Relaxed structures from a DFT study of Gd on Si's site in SiC (P63mc)

They can include metastable forms and reference structures, such as a clean host or a free molecule. Learned potentials proposed many of the starting structures, and made any amorphous part.

A periodic cell (C48GdSi47, charge -1), relaxed in r2SCAN:
96
Lattice="0 0 10.0772 9.2335 5.3309 0 0 10.6619 0" pbc="T T T"
Si 3.077 5.332 0.005
Si 6.156 10.663 0.005
C 1.536 2.665 1.886
C 4.619 2.667 1.882
C 3.077 5.332 1.89
C 6.158 5.329 1.886
C 1.54 8.002 1.885
C 4.616 7.997 1.883
C 7.697 7.995 1.885
C 3.076 10.663 1.886
C 6.156 10.662 1.89
C 9.232 10.663 1.882
C 7.696 13.331 1.885
C 0.001 0.001 2.203
Si 3.075 1.778 2.514
Si 1.537 4.445 2.513
Si 4.614 4.442 2.513
Si 0.001 7.111 2.514
Si 3.077 7.108 2.514
Si 6.156 7.106 2.514
Si 4.617 9.772 2.513
Si 7.694 9.774 2.513
Si 6.155 12.439 2.513
Si 7.693 4.442 2.579
Si 9.232 7.11 2.579
Si 1.54 9.774 2.579
C 3.073 1.776 4.411
C 4.607 4.436 4.403
C 1.536 4.455 4.403
C 0.001 7.114 4.411
C 3.087 7.104 4.404
C 6.158 7.105 4.411
C 4.625 9.768 4.403
C 7.694 9.784 4.403
C 6.146 12.435 4.403
C 7.667 4.427 4.468
C 9.232 7.141 4.469
C 1.567 9.759 4.469
Si 1.541 2.686 5.042
Si 4.613 2.663 5.036
Si 3.078 5.331 5.03
Si 6.137 5.323 5.042
Si 1.555 7.986 5.043
Si 4.622 7.994 5.036
Si 7.69 8.017 5.043
Si 3.098 10.657 5.043
Si 6.155 10.663 5.031
Si 9.232 10.669 5.035
Si 7.68 13.316 5.042
Si 0 0.001 5.062
C 1.547 2.694 6.907
C 4.616 2.667 6.925
C -0.001 5.331 6.924
C 3.077 5.332 6.913
C 6.126 5.326 6.907
C 1.559 7.974 6.907
C 4.617 7.997 6.925
C 7.684 8.025 6.907
C 3.106 10.658 6.908
C 6.155 10.663 6.914
C 7.676 13.306 6.907
C -0.001 0 6.996
Si 1.604 0.927 7.54
Si -0.001 3.552 7.55
Si 6.16 3.556 7.549
Si 7.629 6.258 7.538
Si 0.002 8.81 7.538
Si 3.076 8.888 7.55
Si 3.086 3.564 7.562
Si 1.543 6.208 7.561
Si 4.605 6.222 7.562
Si 6.148 8.896 7.562
Si 7.691 11.54 7.562
Si 4.63 11.555 7.562
C 1.835 1.061 9.333
C 7.393 6.396 9.33
C 0.004 8.539 9.331
C 0 3.536 9.447
C 6.175 3.566 9.447
C 3.064 8.895 9.446
C 3.123 3.598 9.454
C 1.558 6.159 9.454
C 4.556 6.235 9.454
C 6.112 8.933 9.455
C 7.679 11.492 9.455
C 4.677 11.569 9.455
Gd 9.23 5.331 10.022
Si 1.594 2.701 10.059
Si 4.632 2.676 10.07
Si -0.001 5.314 10.069
Si 6.095 5.362 10.058
Si 1.546 7.931 10.058
Si 4.601 8.005 10.069
Si 7.639 8.035 10.058
Si 3.135 10.693 10.058
Si 7.692 13.263 10.057

A periodic cell (C48GdSi47, charge +1), relaxed in r2SCAN:
96
Lattice="0 0 10.0772 9.2335 5.3309 0 0 10.6619 0" pbc="T T T"
Si 1.569 2.662 0.01
Si 0.018 5.311 0.007
Si 3.089 5.302 0.024
Si 6.055 5.348 0.036
Si 1.632 7.912 0.032
Si 4.612 8.018 0.007
Si 7.666 8.114 0.029
Si 3.093 10.685 0.012
Si 6.138 10.678 0.022
Si 7.664 13.221 0.036
Si 4.627 13.329 0.013
C 1.546 2.666 1.9
C 0.01 5.332 1.888
C 3.086 5.329 1.898
C 6.161 5.333 1.904
C 1.554 7.995 1.904
C 4.625 7.999 1.889
C 7.703 8.006 1.903
C 3.084 10.664 1.902
C 6.159 10.666 1.897
C 4.627 13.33 1.893
C 7.702 13.326 1.904
C 0.003 10.662 2.084
Si 1.544 4.437 2.527
Si 4.615 4.435 2.533
Si 0.013 7.102 2.527
Si 3.094 7.105 2.53
Si 6.16 7.118 2.528
Si 4.617 9.776 2.528
Si 7.701 9.784 2.528
Si 3.08 12.438 2.53
Si 6.151 12.437 2.533
Si 0.013 1.769 2.553
Si 1.54 9.785 2.555
Si 7.707 15.108 2.575
C 1.539 4.447 4.415
C 4.611 4.436 4.415
C 0.006 7.11 4.417
C 3.094 7.101 4.413
C 6.163 7.108 4.417
C 4.623 9.769 4.415
C 7.698 9.787 4.411
C 3.079 12.438 4.425
C 6.149 12.435 4.415
C 0.001 1.79 4.46
C 1.554 9.764 4.46
C 7.679 15.092 4.463
Si 1.544 2.675 5.046
Si 0.005 5.333 5.039
Si 3.078 5.327 5.035
Si 6.14 5.326 5.032
Si 1.559 7.986 5.028
Si 4.625 7.997 5.039
Si 7.698 8.015 5.027
Si 3.091 10.659 5.048
Si 6.155 10.662 5.035
Si 4.615 13.324 5.044
Si 7.685 13.312 5.033
Si 9.232 15.989 5.061
C 1.545 2.678 6.923
C 0.004 5.33 6.929
C 3.078 5.321 6.919
C 6.121 5.325 6.911
C 1.576 7.967 6.903
C 4.62 7.994 6.929
C 7.688 8.038 6.903
C 3.093 10.659 6.925
C 6.149 10.663 6.919
C 4.619 13.326 6.935
C 7.676 13.295 6.912
C 9.217 15.98 7.038
Si 4.594 6.221 7.55
Si 7.605 6.281 7.49
Si 0.012 8.772 7.488
Si 7.688 11.524 7.549
Si 6.157 14.213 7.545
Si 0.009 3.554 7.555
Si 3.086 3.554 7.565
Si 1.552 6.199 7.552
Si 3.087 8.889 7.556
Si 6.146 8.903 7.554
Si 1.596 11.582 7.575
Si 4.624 11.553 7.566
C 7.319 6.497 9.34
C 0.058 8.411 9.34
C 1.57 6.168 9.446
C 4.563 6.242 9.447
C 6.125 8.937 9.448
C 7.689 11.485 9.447
C 1.704 11.643 9.402
C 0.011 3.546 9.455
C 3.11 3.567 9.46
C 3.082 8.893 9.455
C 4.645 11.566 9.46
C 6.205 14.239 9.452
Gd 9.013 15.857 9.873

A periodic cell (C48GdSi47, charge +1, atomic moments summing to 1.4 μB), relaxed in r2SCAN:
96
Lattice="0 0 10.0772 9.2335 5.3309 0 0 10.6619 0" pbc="T T T"
Si 1.581 2.75 0.026
Si 4.63 2.675 0.006
Si 3.08 5.332 0.017
Si 6.075 5.336 0.019
Si 1.581 7.921 0.02
Si 4.606 8.001 0.003
Si 7.65 8.069 0.019
Si 3.171 10.656 0.026
Si 6.156 10.663 0.017
Si 9.231 10.651 0.003
Si 7.657 13.255 0.02
C 1.537 2.666 1.9
C 4.617 2.667 1.886
C 3.076 5.329 1.893
C 6.153 5.33 1.898
C 1.541 7.996 1.897
C 4.614 7.997 1.885
C 7.694 8.001 1.897
C 3.076 10.661 1.9
C 6.152 10.663 1.893
C 9.231 10.661 1.885
C 7.692 13.327 1.898
C 9.231 5.331 2.087
Si 3.08 1.779 2.525
Si 1.534 4.449 2.526
Si 4.611 4.44 2.526
Si 3.081 7.104 2.525
Si 6.151 7.11 2.523
Si 4.619 9.768 2.526
Si 7.692 9.78 2.525
Si 6.149 12.438 2.525
Si 9.231 12.436 2.524
Si 7.697 4.446 2.561
Si 9.228 7.101 2.562
Si 1.529 9.774 2.562
C 3.075 1.777 4.415
C 4.609 4.438 4.41
C 1.536 4.453 4.409
C 3.086 7.105 4.41
C 6.156 7.107 4.415
C 4.623 9.768 4.409
C 7.694 9.784 4.409
C 6.146 12.436 4.41
C 9.232 12.442 4.415
C 7.678 4.434 4.459
C 9.232 7.127 4.459
C 1.554 9.765 4.458
Si 1.542 2.684 5.03
Si 4.614 2.665 5.036
Si 3.077 5.332 5.03
Si 6.139 5.327 5.033
Si 1.551 7.986 5.032
Si 4.619 7.995 5.037
Si 7.69 8.014 5.032
Si 3.094 10.656 5.03
Si 6.155 10.663 5.03
Si 9.232 10.666 5.037
Si 7.681 13.317 5.032
Si 0 0.001 5.054
C 1.549 2.698 6.908
C 4.617 2.667 6.927
C -0.001 5.331 6.927
C 3.077 5.332 6.914
C 6.125 5.325 6.91
C 1.56 7.974 6.908
C 4.616 7.997 6.927
C 7.685 8.028 6.909
C 3.11 10.656 6.908
C 6.155 10.662 6.914
C 7.673 13.304 6.91
C 9.232 5.331 7.032
Si 1.618 0.936 7.487
Si 6.155 3.554 7.549
Si 7.612 6.268 7.51
Si 0 8.791 7.507
Si 3.08 8.884 7.547
Si 9.232 8.888 7.547
Si 4.636 11.556 7.549
Si 3.092 3.57 7.55
Si 1.545 6.204 7.553
Si 4.599 6.224 7.554
Si 6.145 8.899 7.553
Si 7.688 11.533 7.554
C 1.908 1.102 9.33
C 7.364 6.417 9.345
C 0.006 8.494 9.343
C 3.117 3.586 9.448
C 1.552 6.17 9.447
C 4.562 6.233 9.45
C 3.063 8.892 9.45
C 6.118 8.924 9.448
C 9.232 8.869 9.45
C 7.679 11.497 9.45
C 4.66 11.569 9.447
C 6.173 3.565 9.45
Gd 0.011 10.667 9.875

A periodic cell (C48GdSi47, atomic moments summing to 0.7 μB), relaxed in r2SCAN:
96
Lattice="0 0 10.0772 9.2335 5.3309 0 0 10.6619 0" pbc="T T T"
Si 1.574 2.678 0.004
Si 0.008 5.316 0.004
Si 3.083 5.31 0.02
Si 6.075 5.348 0.013
Si 1.597 7.915 0.012
Si 4.611 8.007 0.003
Si 7.654 8.082 0.011
Si 3.109 10.681 0.004
Si 6.142 10.671 0.019
Si 7.671 13.242 0.013
Si 4.627 13.33 0.006
C 1.542 2.666 1.899
C 0.006 5.331 1.889
C 3.083 5.328 1.899
C 6.16 5.331 1.898
C 1.548 7.995 1.898
C 4.622 7.997 1.889
C 7.7 8.001 1.898
C 3.082 10.66 1.898
C 6.157 10.663 1.899
C 4.622 13.328 1.891
C 7.7 13.327 1.898
C 0.005 10.662 2.119
Si 1.541 4.44 2.526
Si 4.616 4.436 2.527
Si 0.007 7.105 2.523
Si 3.087 7.104 2.525
Si 6.159 7.111 2.523
Si 4.618 9.773 2.526
Si 7.698 9.78 2.525
Si 3.078 12.436 2.525
Si 6.152 12.437 2.527
Si 0.007 1.774 2.561
Si 1.542 9.777 2.562
Si 7.7 15.105 2.571
C 1.539 4.449 4.414
C 4.61 4.434 4.413
C 0.003 7.11 4.416
C 3.093 7.1 4.412
C 6.161 7.106 4.417
C 4.624 9.767 4.414
C 7.697 9.787 4.411
C 3.076 12.435 4.42
C 6.147 12.433 4.413
C 0.001 1.798 4.461
C 1.559 9.76 4.461
C 7.675 15.09 4.462
Si 1.544 2.677 5.047
Si 0.004 5.334 5.042
Si 3.079 5.327 5.038
Si 6.14 5.324 5.037
Si 1.559 7.983 5.035
Si 4.624 7.994 5.042
Si 7.695 8.016 5.035
Si 3.093 10.655 5.047
Si 6.155 10.661 5.038
Si 4.614 13.323 5.044
Si 7.683 13.313 5.037
Si 0 10.659 5.059
C 1.545 2.682 6.921
C 0.001 5.33 6.931
C 3.078 5.323 6.922
C 6.123 5.322 6.911
C 1.568 7.969 6.906
C 4.619 7.993 6.932
C 7.688 8.031 6.907
C 3.097 10.655 6.921
C 6.151 10.661 6.922
C 4.617 13.324 6.934
C 7.673 13.299 6.91
C 9.223 15.984 7.015
Si 7.62 6.267 7.508
Si 0.006 8.792 7.506
Si 0.004 3.553 7.558
Si 3.085 3.555 7.569
Si 1.548 6.203 7.564
Si 4.601 6.219 7.562
Si 3.082 8.885 7.558
Si 6.148 8.896 7.564
Si 7.69 11.531 7.562
Si 1.594 11.579 7.558
Si 4.624 11.551 7.569
Si 6.157 14.214 7.552
C 7.341 6.456 9.327
C 0.032 8.45 9.324
C 1.749 11.669 9.38
C 0.006 3.545 9.455
C 3.112 3.573 9.462
C 1.568 6.158 9.456
C 4.559 6.233 9.456
C 3.076 8.89 9.455
C 6.118 8.938 9.457
C 7.681 11.488 9.456
C 4.653 11.567 9.462
C 6.187 14.23 9.453
Gd 9.104 15.911 9.929

A periodic cell (C48GdSi47, charge -1), relaxed in r2SCAN:
96
Lattice="0 0 10.0772 9.2335 5.3309 0 0 10.6619 0" pbc="T T T"
Si 4.63 2.678 0.001
Si -0.001 5.322 0.005
Si 3.096 5.337 0.001
Si 6.164 5.336 0.005
Si 1.535 7.976 0.001
Si 4.6 8.01 0.001
Si 3.07 10.666 0.005
Si 6.136 10.669 0.002
Si 7.697 13.307 0.001
C 1.806 2.819 1.778
C 7.412 8.16 1.773
C 0.001 10.339 1.774
C 6.173 5.342 1.893
C 3.12 5.366 1.886
C 1.553 7.937 1.887
C 4.559 8.011 1.886
C 9.232 10.645 1.891
C 3.063 10.668 1.891
C 6.112 10.705 1.887
C 4.669 13.347 1.886
C 7.68 13.27 1.887
Si 3.126 1.809 2.5
Si 1.591 4.468 2.501
Si 4.632 4.452 2.513
Si 3.076 7.105 2.516
Si 6.098 7.141 2.502
Gd 9.222 7.103 2.498
Si 1.538 9.708 2.5
Si 4.599 9.781 2.51
Si 7.637 9.806 2.5
Si 6.152 12.44 2.516
Si 9.23 12.42 2.512
Si 7.695 15.04 2.502
C 3.077 1.784 4.41
C 1.544 4.438 4.41
C 4.621 4.445 4.409
C -0.001 7.104 4.408
C 3.077 7.107 4.406
C 6.155 7.115 4.411
C 1.533 9.769 4.408
C 4.613 9.775 4.408
C 7.688 9.77 4.409
C 6.154 12.439 4.406
C 7.701 15.101 4.411
C 0 1.777 4.723
Si 4.621 2.668 5.03
Si 0 5.324 5.026
Si 3.082 5.333 5.03
Si 6.163 5.335 5.027
Si 1.54 7.991 5.029
Si 4.612 7.998 5.03
Si 3.072 10.665 5.026
Si 6.152 10.665 5.029
Si 7.694 13.323 5.03
Si 1.549 2.671 5.098
Si 7.686 8.003 5.097
Si 0.001 10.651 5.098
C 0 5.326 6.92
C 3.088 5.34 6.914
C 6.161 5.334 6.92
C 1.541 7.984 6.913
C 4.604 8 6.914
C 3.074 10.664 6.919
C 6.146 10.67 6.913
C 4.629 13.331 6.914
C 7.692 13.315 6.914
C 1.572 2.683 6.978
C 7.663 8.015 6.978
C 0.001 10.625 6.978
Si 1.54 0.888 7.571
Si 0.002 3.553 7.571
Si 3.111 3.573 7.556
Si 1.544 6.211 7.553
Si 4.624 6.227 7.553
Si 7.697 6.221 7.572
Si 0.001 8.848 7.556
Si 3.069 8.886 7.552
Si 6.125 8.903 7.555
Si 7.691 11.541 7.552
Si 4.612 11.558 7.553
Si 6.166 14.217 7.553
C 3.125 3.581 9.417
C 1.546 6.205 9.448
C 4.628 6.233 9.448
C 0 8.829 9.416
C 3.062 8.888 9.447
C 6.107 8.914 9.415
C 7.689 11.535 9.447
C 4.608 11.563 9.448
C 6.172 14.218 9.448
C 1.537 0.891 9.462
C 0.002 3.551 9.463
C 7.7 6.223 9.465
Si 1.591 2.695 10.05
Si 7.64 8.03 10.045
Si 0.002 10.599 10.046

A periodic cell (C48GdSi47, charge +1), relaxed in r2SCAN:
96
Lattice="0 0 10.0772 9.2335 5.3309 0 0 10.6619 0" pbc="T T T"
Si 0.007 5.337 -0.001
Si 3.086 10.666 -0.001
C 1.677 2.746 1.825
C 7.325 8.284 1.756
C 0.065 10.2 1.757
C 4.639 2.688 1.882
C 0.008 5.328 1.887
C 3.11 5.34 1.882
C 6.203 5.357 1.894
C 1.563 7.94 1.877
C 4.555 8.022 1.871
C 3.08 10.67 1.886
C 6.114 10.714 1.877
C 7.686 13.258 1.872
Gd 8.98 6.962 2.304
Si 3.084 1.805 2.514
Si 1.567 4.436 2.514
Si 4.628 4.448 2.527
Si 0.014 7.088 2.521
Si 3.081 7.079 2.528
Si 6.049 7.136 2.538
Si 1.625 9.686 2.538
Si 4.606 9.796 2.52
Si 7.658 9.895 2.538
Si 6.131 12.455 2.527
Si 7.669 14.995 2.537
C 3.084 1.785 4.411
C 1.549 4.443 4.411
C 4.63 4.45 4.414
C 0.007 7.109 4.409
C 3.084 7.105 4.41
C 6.159 7.12 4.416
C 1.551 9.768 4.418
C 4.621 9.779 4.409
C 7.695 9.786 4.418
C 6.157 12.446 4.41
C 7.707 15.102 4.415
C 9.232 7.107 4.577
Si 1.539 2.664 5.048
Si 4.62 2.671 5.037
Si 0.015 5.331 5.036
Si 3.085 5.33 5.038
Si 6.164 5.336 5.041
Si 1.547 7.991 5.037
Si 4.612 8.006 5.038
Si 3.086 10.675 5.036
Si 6.154 10.672 5.037
Si 7.701 13.319 5.037
Si 7.707 8.005 5.07
Si 0.014 10.668 5.07
C 1.559 2.677 6.944
C 4.63 2.673 6.919
C 0.008 5.333 6.922
C 3.09 5.336 6.919
C 6.169 5.339 6.931
C 1.548 7.988 6.918
C 4.611 8 6.918
C 3.085 10.668 6.922
C 6.154 10.673 6.918
C 7.697 13.321 6.918
C 7.683 8.014 6.959
C 0.009 10.645 6.959
Si 3.098 3.564 7.548
Si 0.006 8.861 7.532
Si 3.075 8.892 7.547
Si 6.136 8.902 7.532
Si 7.7 11.545 7.547
Si 1.554 0.897 7.553
Si 0.015 3.561 7.554
Si 1.552 6.214 7.551
Si 4.623 6.225 7.551
Si 7.706 6.226 7.559
Si 4.62 11.563 7.551
Si 6.166 14.219 7.551
C 3.108 3.571 9.424
C 1.553 6.207 9.446
C 0.004 8.821 9.418
C 3.067 8.891 9.442
C 6.102 8.92 9.419
C 7.695 11.537 9.442
C 4.613 11.569 9.445
C 6.173 14.224 9.45
C 0.01 3.561 9.457
C 4.633 6.23 9.45
C 7.72 6.233 9.488
C 1.55 11.555 9.456
Si 7.652 8.065 9.981
Si 0.039 10.59 9.981
Si 1.584 2.691 10.066
Si 4.625 2.681 10.072
Si 3.095 5.33 10.072
Si 6.165 5.336 10.074
Si 1.554 7.972 10.067
Si 4.593 8.005 10.061
Si 6.14 10.688 10.067
Si 7.691 13.302 10.063

A periodic cell (C48GdSi47, atomic moments summing to 0.7 μB), relaxed in r2SCAN:
96
Lattice="0 0 10.0772 9.2335 5.3309 0 0 10.6619 0" pbc="T T T"
Si 0.003 5.33 0
Si 6.165 5.336 -0.001
Si 3.078 10.666 0
C 1.725 2.773 1.81
C 7.353 8.234 1.756
C 0.035 10.245 1.754
C 4.648 2.688 1.883
C 0.005 5.324 1.887
C 3.113 5.347 1.883
C 6.188 5.349 1.892
C 1.562 7.934 1.88
C 4.556 8.015 1.877
C 3.075 10.669 1.886
C 6.112 10.714 1.881
C 7.681 13.264 1.878
Gd 9.09 7.023 2.388
Si 3.103 1.805 2.509
Si 1.575 4.45 2.509
Si 4.629 4.45 2.52
Si 0.006 7.092 2.514
Si 3.08 7.087 2.52
Si 6.074 7.137 2.518
Si 1.59 9.692 2.519
Si 4.606 9.787 2.514
Si 7.648 9.859 2.519
Si 6.138 12.45 2.52
Si 7.679 15.018 2.518
C 3.084 1.784 4.41
C 1.548 4.444 4.41
C 4.626 4.448 4.411
C 0.005 7.109 4.407
C 3.083 7.107 4.407
C 6.16 7.118 4.411
C 1.545 9.769 4.412
C 4.62 9.777 4.407
C 7.694 9.781 4.412
C 6.157 12.444 4.407
C 7.706 15.103 4.411
C 0.001 1.778 4.627
Si 4.622 2.67 5.033
Si 0.009 5.33 5.029
Si 3.084 5.333 5.033
Si 6.165 5.336 5.032
Si 1.546 7.991 5.031
Si 4.615 8.002 5.032
Si 3.082 10.67 5.029
Si 6.155 10.671 5.031
Si 7.699 13.322 5.032
Si 1.545 2.669 5.062
Si 7.698 8.007 5.077
Si 0.011 10.66 5.077
C 4.629 2.672 6.916
C 0.005 5.33 6.919
C 3.09 5.338 6.916
C 6.166 5.337 6.924
C 1.548 7.986 6.913
C 4.609 7.999 6.914
C 3.08 10.667 6.919
C 6.151 10.674 6.913
C 7.694 13.319 6.914
C 1.564 2.68 6.952
C 7.676 8.014 6.963
C 0.006 10.637 6.963
Si 0.005 8.854 7.539
Si 3.074 8.889 7.548
Si 6.132 8.904 7.539
Si 7.697 11.544 7.548
Si 1.547 0.895 7.559
Si 0.01 3.557 7.559
Si 3.102 3.567 7.551
Si 1.548 6.213 7.55
Si 4.624 6.226 7.551
Si 7.703 6.224 7.562
Si 4.616 11.561 7.55
Si 6.165 14.218 7.551
C 3.112 3.574 9.422
C 1.55 6.206 9.445
C 4.63 6.23 9.448
C 0.003 8.823 9.412
C 3.066 8.889 9.443
C 6.104 8.918 9.412
C 7.693 11.537 9.443
C 4.61 11.566 9.445
C 6.171 14.221 9.448
C 1.543 0.892 9.457
C 0.005 3.556 9.457
C 7.71 6.228 9.473
Si 7.645 8.047 10.008
Si 0.019 10.594 10.006
Si 1.583 2.691 10.058
Si 4.626 2.679 10.075
Si 3.095 5.332 10.075
Si 1.546 7.974 10.071
Si 4.598 8.006 10.068
Si 6.139 10.679 10.072
Si 7.694 13.306 10.069

A periodic cell (C92GdSi91, charge -1), relaxed in r2SCAN:
184
Lattice="1.5389 7.9964 10.0772 10.7724 7.9964 0 -9.2335 10.6619 0" pbc="T T T"
Si 0.001 5.326 0.007
Si 6.163 5.336 0.001
Si -3.092 5.361 0.009
Si 3.094 5.36 0.012
Si -4.627 8.006 0.003
Si -1.54 7.991 0.009
Si 1.526 7.995 0.01
Si 4.587 8.002 0.012
Si -3.05 10.65 0.011
Si 0.008 10.655 0.009
Si 3.077 10.655 0.01
Si 6.151 10.662 0.003
Si -4.607 13.335 0.004
Si -1.551 13.298 0.009
Si 1.541 13.313 0.002
Si 4.635 13.303 0.01
C 1.539 2.667 1.894
C -0.001 5.33 1.897
C 3.081 5.339 1.901
C -4.622 8 1.893
C -1.54 7.994 1.898
C 1.536 7.995 1.899
C 4.61 7.995 1.9
C 7.696 7.994 1.89
C -6.155 10.663 1.895
C -3.072 10.655 1.899
C 0.004 10.66 1.898
C 3.078 10.66 1.898
C 6.158 10.659 1.895
C 9.233 10.661 1.892
C -4.616 13.325 1.895
C -1.544 13.32 1.896
C 1.54 13.328 1.891
C 4.623 13.323 1.897
C 7.691 13.333 1.896
C -3.075 15.992 1.89
C 0 15.991 1.892
C 3.078 15.993 1.893
C 1.54 18.658 2.206
Si -1.544 4.44 2.523
Si 1.541 4.441 2.526
Si -3.084 7.11 2.524
Si 0.001 7.107 2.533
Si 3.073 7.111 2.538
Si 6.158 7.107 2.521
Si -4.617 9.775 2.528
Si -1.536 9.771 2.529
Si 1.54 9.769 2.533
Si 4.619 9.773 2.526
Si 7.698 9.769 2.526
Si -6.159 12.438 2.528
Si -3.079 12.433 2.528
Si 0.001 12.441 2.52
Si 3.079 12.442 2.521
Si 6.158 12.435 2.528
Si -4.613 15.102 2.52
Si -1.536 15.102 2.523
Si 1.539 15.108 2.525
Si 4.614 15.104 2.526
Si 10.773 9.779 2.581
Si -0.003 17.766 2.579
Si 3.083 17.767 2.581
C 1.541 4.446 4.419
C 0.001 7.108 4.428
C 3.073 7.111 4.432
C -4.611 9.773 4.425
C -1.536 9.772 4.418
C 1.54 9.771 4.428
C 4.617 9.774 4.417
C 7.695 9.769 4.425
C -6.157 12.437 4.428
C -3.077 12.434 4.422
C 0.002 12.447 4.41
C 3.077 12.447 4.41
C 6.154 12.435 4.423
C 9.222 12.439 4.414
C -4.609 15.1 4.41
C -1.54 15.099 4.419
C 1.539 15.109 4.424
C 4.618 15.101 4.421
C 7.685 15.103 4.413
C -3.077 17.764 4.412
C -0.029 17.751 4.468
C 3.109 17.753 4.471
C 1.539 20.471 4.471
Si -0.01 5.324 5.034
Si -1.549 7.991 5.033
Si 4.625 7.993 5.033
Si -3.073 10.659 5.048
Si 0.001 10.673 5.032
Si 3.079 10.674 5.033
Si 6.155 10.657 5.048
Si -4.615 13.325 5.044
Si -1.539 13.326 5.042
Si 1.539 13.333 5.043
Si 4.617 13.328 5.044
Si 7.689 13.328 5.044
Si -6.145 15.988 5.033
Si -3.076 15.99 5.042
Si 6.152 15.993 5.045
Si 1.539 18.658 5.032
Si 1.537 7.997 5.083
Si 9.226 10.668 5.062
Si -0.007 15.985 5.062
Si 3.083 15.986 5.062
Si -1.548 18.654 5.061
Si 4.628 18.657 5.064
Si 3.082 21.335 5.065
C -3.074 10.66 6.937
C -0.003 10.687 6.902
C 3.081 10.689 6.903
C 6.153 10.661 6.938
C -4.61 13.321 6.931
C -1.54 13.333 6.93
C 1.54 13.331 6.932
C 4.618 13.333 6.931
C 7.689 13.325 6.933
C 10.752 13.308 6.905
C -6.134 15.976 6.904
C -3.074 15.993 6.93
C 0.001 15.985 6.946
C 3.074 15.987 6.946
C 6.147 15.996 6.932
C 9.21 15.982 6.903
C -4.594 18.652 6.904
C -1.538 18.657 6.943
C 1.543 18.657 6.935
C 4.625 18.66 6.948
C -0.01 21.318 6.944
C 3.085 21.326 6.95
C 1.539 7.996 7
Si -0.066 8.923 7.542
Si 3.143 8.925 7.543
Si -7.694 16.803 7.543
Si 7.691 11.549 7.571
Si -1.54 11.561 7.567
Si 1.539 11.551 7.553
Si 4.619 11.561 7.568
Si -3.078 14.219 7.563
Si 0 14.212 7.569
Si 3.079 14.214 7.57
Si 6.154 14.222 7.564
Si 9.233 14.214 7.553
Si -4.617 16.884 7.552
Si -1.538 16.879 7.567
Si 1.537 16.882 7.568
Si 4.61 16.88 7.57
Si 7.686 16.878 7.568
Si -3.069 19.545 7.573
Si 0.003 19.539 7.568
Si 3.08 19.544 7.57
Si 6.163 19.545 7.572
Si 1.532 22.201 7.572
Si 4.629 22.205 7.573
C 3.381 9.063 9.336
C 10.47 17.057 9.334
C 3.077 24.528 9.336
C 9.243 14.219 9.45
C 1.539 11.545 9.451
C -1.573 11.612 9.462
C 4.652 11.612 9.463
C -3.086 14.233 9.458
C 0.002 14.216 9.463
C 3.077 14.217 9.464
C 6.163 14.233 9.459
C -4.625 16.891 9.45
C -1.539 16.872 9.462
C 1.532 16.878 9.463
C 4.593 16.878 9.463
C 7.629 16.882 9.463
C -3.007 19.548 9.466
C 0.013 19.525 9.463
C 3.083 19.534 9.463
C 6.158 19.533 9.463
C -1.533 22.215 9.462
C 1.508 22.15 9.463
C 4.653 22.153 9.464
Gd 1.54 7.999 10.022
Si -0.051 10.703 10.065
Si 3.13 10.705 10.067
Si 9.175 16.016 10.064
Si -4.556 18.686 10.068
Si 1.53 23.922 10.066
Si 4.626 23.925 10.067
